Relaxed crystal structures

BiCoO(AsO4) (P-1), relaxed in r2SCAN+U:
{"group": "P-1", "cell": {"a": 5.266, "b": 6.845, "c": 6.867, "alpha": 110.1, "beta": 108.23, "gamma": 96.33}, "sites": [["Bi", "2i", 0.0893, 0.2611, 0.0276], ["Co", "2i", 0.3344, 0.8723, 0.7292], ["As", "2i", 0.3456, 0.3163, 0.6113], ["O", "2i", 0.0854, 0.2781, 0.3713], ["O", "2i", 0.2282, 0.1582, 0.7245], ["O", "2i", 0.2688, 1.0047, 0.0454], ["O", "2i", 0.3674, 0.7448, 0.4238], ["O", "2i", 0.4274, 0.5794, 0.79]]}

Ac2NiCoO6 (R-3), relaxed in PBE+U:
{"group": "R-3", "cell": {"a": 5.622, "c": 13.565}, "sites": [["Ac", "6c", 0, 0, 0.2503], ["Ni", "3a", 0, 0, 0], ["Co", "3b", 0, 0, 0.5], ["O", "18f", 0.4532, -0.0132, 0.248]]}
